Relaxed surfaces of CuAu8As (P-31m)

Miller indices refer to the conventional cell with roughly a = 5.0 Å, c = 8.6 Å. A slab's termination, or an adsorbate's site, needn't be the most stable one. Unless it was free, the lattice is the bulk crystal's, which may come from another functional.

A (0001) slab (2 As, 16 Au and 2 Cu atoms), relaxed in RPBE:
20
Lattice="5.0815 0 0 0 8.8014 0 0 0 23.0212" pbc="T T F"
As 0.112 0 7.398
Au 2.938 0 8.491
Au 3.253 3.003 9.071
Au 0.757 4.401 9.11
Au 3.253 5.798 9.071
Au 0.61 1.565 9.279
Au 0.61 7.237 9.279
Au 2.6 1.413 11.385
Cu 2.462 4.401 11.359
Au 2.6 7.389 11.385
Au 5.022 2.988 11.636
Au 5.022 5.813 11.636
Cu 0.079 0 11.662
Au 1.931 2.836 13.742
Au 1.931 5.965 13.742
Au 1.784 0 13.911
Au 4.369 1.397 13.95
Au 4.369 7.404 13.95
Au 4.684 4.401 14.53
As 2.429 4.401 15.623

A (0001) slab with CO2H added as an adsorbate (2 As, 16 Au, 1 C, 2 Cu, 1 H and 2 O atoms), relaxed in RPBE with the first 13 atoms held:
24
Lattice="5.0815 0 0 0 8.8014 0 0 0 23.0212" pbc="T T F"
As 0.112 0 6.148
Au 2.938 0 7.241
Au 3.253 3.003 7.821
Au 3.253 5.798 7.821
Au 0.757 4.401 7.86
Au 0.61 1.565 8.029
Au 0.61 7.237 8.029
Au 2.6 1.413 10.135
Cu 2.462 4.401 10.109
Au 2.6 7.389 10.135
Cu 0.079 0 10.412
Au 5.022 2.988 10.386
Au 5.022 5.813 10.386
Au 1.931 2.991 12.492
Au 1.613 5.949 12.544
Au 1.949 0.086 12.592
Au 4.459 1.418 12.656
Au 4.437 4.214 12.945
Au 4.859 7.824 13.878
As 3.339 5.987 14.328
C 2.711 5.524 16.254
O 1.538 5.434 16.54
H 4.585 5.425 16.76
O 3.688 5.328 17.152

A (0001) slab with CO2H added as an adsorbate (2 As, 16 Au, 1 C, 2 Cu, 1 H and 2 O atoms), relaxed in RPBE with the first 13 atoms held:
24
Lattice="5.0815 0 0 0 8.8014 0 0 0 23.0212" pbc="T T F"
As 0.112 0 6.148
Au 2.938 0 7.241
Au 3.253 3.003 7.821
Au 3.253 5.798 7.821
Au 0.757 4.401 7.86
Au 0.61 1.565 8.029
Au 0.61 7.237 8.029
Au 2.6 1.413 10.135
Cu 2.462 4.401 10.109
Au 2.6 7.389 10.135
Cu 0.079 0 10.412
Au 5.022 2.988 10.386
Au 5.022 5.813 10.386
Au 1.829 3.04 12.523
Au 4.272 7.567 12.612
Au 1.722 0.156 12.662
Au 4.285 1.529 12.729
Au 1.655 5.991 12.682
Au 4.34 4.356 12.901
As 3.309 5.921 14.605
C 2.474 4.542 15.963
O 1.289 4.395 16.162
H 4.315 4.133 16.407
O 3.405 3.914 16.705

A (0001) slab (2 As, 16 Au and 2 Cu atoms), relaxed in RPBE with the first 13 atoms held:
20
Lattice="5.0815 0 0 0 8.8014 0 0 0 23.0212" pbc="T T F"
As 0.112 0 6.148
Au 2.938 0 7.241
Au 3.253 3.003 7.821
Au 3.253 5.798 7.821
Au 0.757 4.401 7.86
Au 0.61 1.565 8.029
Au 0.61 7.237 8.029
Au 2.6 1.413 10.135
Cu 2.462 4.401 10.109
Au 2.6 7.389 10.135
Cu 0.079 0 10.412
Au 5.022 2.988 10.386
Au 5.022 5.813 10.386
Au 1.787 0.051 12.643
Au 1.837 2.927 12.578
Au 1.627 5.843 12.647
Au 4.357 1.462 12.708
Au 4.328 7.508 12.766
Au 4.326 4.264 12.881
As 3.368 5.955 14.442

A (0001) slab with CO2H added as an adsorbate (2 As, 16 Au, 1 C, 2 Cu, 1 H and 2 O atoms), relaxed in RPBE with the first 13 atoms held:
24
Lattice="5.0815 0 0 0 8.8014 0 0 0 23.0212" pbc="T T F"
As 0.112 0 6.148
Au 2.938 0 7.241
Au 3.253 3.003 7.821
Au 3.253 5.798 7.821
Au 0.757 4.401 7.86
Au 0.61 1.565 8.029
Au 0.61 7.237 8.029
Au 2.6 1.413 10.135
Cu 2.462 4.401 10.109
Au 2.6 7.389 10.135
Cu 0.079 0 10.412
Au 5.022 2.988 10.386
Au 5.022 5.813 10.386
Au 3.725 4.429 12.481
Au 4.164 1.27 12.622
Au 1.63 2.587 12.727
Au 4.029 7.267 12.725
Au 1.553 8.572 12.69
Au 1.35 5.819 13.169
As 1.02 3.914 14.751
O 2.709 3.896 15.719
C 2.522 4.271 16.996
O 1.455 4.622 17.477
H 3.473 4.226 17.564

A (0001) slab with CO2H added as an adsorbate (2 As, 16 Au, 1 C, 2 Cu, 1 H and 2 O atoms), relaxed in RPBE with the first 13 atoms held:
24
Lattice="5.0815 0 0 0 8.8014 0 0 0 23.0212" pbc="T T F"
As 0.112 0 6.148
Au 2.938 0 7.241
Au 3.253 3.003 7.821
Au 3.253 5.798 7.821
Au 0.757 4.401 7.86
Au 0.61 1.565 8.029
Au 0.61 7.237 8.029
Au 2.6 1.413 10.135
Cu 2.462 4.401 10.109
Au 2.6 7.389 10.135
Cu 0.079 0 10.412
Au 5.022 2.988 10.386
Au 5.022 5.813 10.386
Au 1.927 3.028 12.46
Au 1.91 6.088 12.596
Au 4.403 7.507 12.641
Au 1.815 0.171 12.686
Au 4.369 1.519 12.732
Au 4.292 4.454 12.984
As 0.987 4.992 14.674
C 0.255 6.549 15.894
O 4.158 6.728 16.126
H 2.114 6.983 16.265
O 1.208 7.256 16.533

A (0001) slab with CO2H added as an adsorbate (2 As, 16 Au, 1 C, 2 Cu, 1 H and 2 O atoms), relaxed in RPBE with the first 13 atoms held:
24
Lattice="5.0815 0 0 0 8.8014 0 0 0 23.0212" pbc="T T F"
As 0.112 0 6.148
Au 2.938 0 7.241
Au 3.253 3.003 7.821
Au 3.253 5.798 7.821
Au 0.757 4.401 7.86
Au 0.61 1.565 8.029
Au 0.61 7.237 8.029
Au 2.6 1.413 10.135
Cu 2.462 4.401 10.109
Au 2.6 7.389 10.135
Cu 0.079 0 10.412
Au 5.022 2.988 10.386
Au 5.022 5.813 10.386
Au 1.983 2.832 12.457
Au 1.982 5.971 12.456
Au 4.52 1.402 12.653
Au 4.52 7.4 12.656
Au 2.009 0.001 13.1
Au 4.269 4.402 13.134
As 1.372 4.403 14.305
C 1.783 0.013 15.217
H 3.712 0.015 15.467
O 0.673 0.013 15.705
O 2.878 0.024 15.985

A (0001) slab (2 As, 16 Au and 2 Cu atoms), relaxed in RPBE with the first 13 atoms held:
20
Lattice="5.0815 0 0 0 8.8014 0 0 0 23.0212" pbc="T T F"
As 0.112 0 6.148
Au 2.938 0 7.241
Au 3.253 3.003 7.821
Au 3.253 5.798 7.821
Au 0.757 4.401 7.86
Au 0.61 1.565 8.029
Au 0.61 7.237 8.029
Au 2.6 1.413 10.135
Cu 2.462 4.401 10.109
Au 2.6 7.389 10.135
Cu 0.079 0 10.412
Au 5.022 2.988 10.386
Au 5.022 5.813 10.386
Au 1.956 2.797 12.491
Au 1.944 5.992 12.497
Au 4.484 1.398 12.723
Au 4.477 7.405 12.711
Au 1.925 8.796 12.695
Au 4.234 4.402 13.022
As 1.285 4.39 14.292
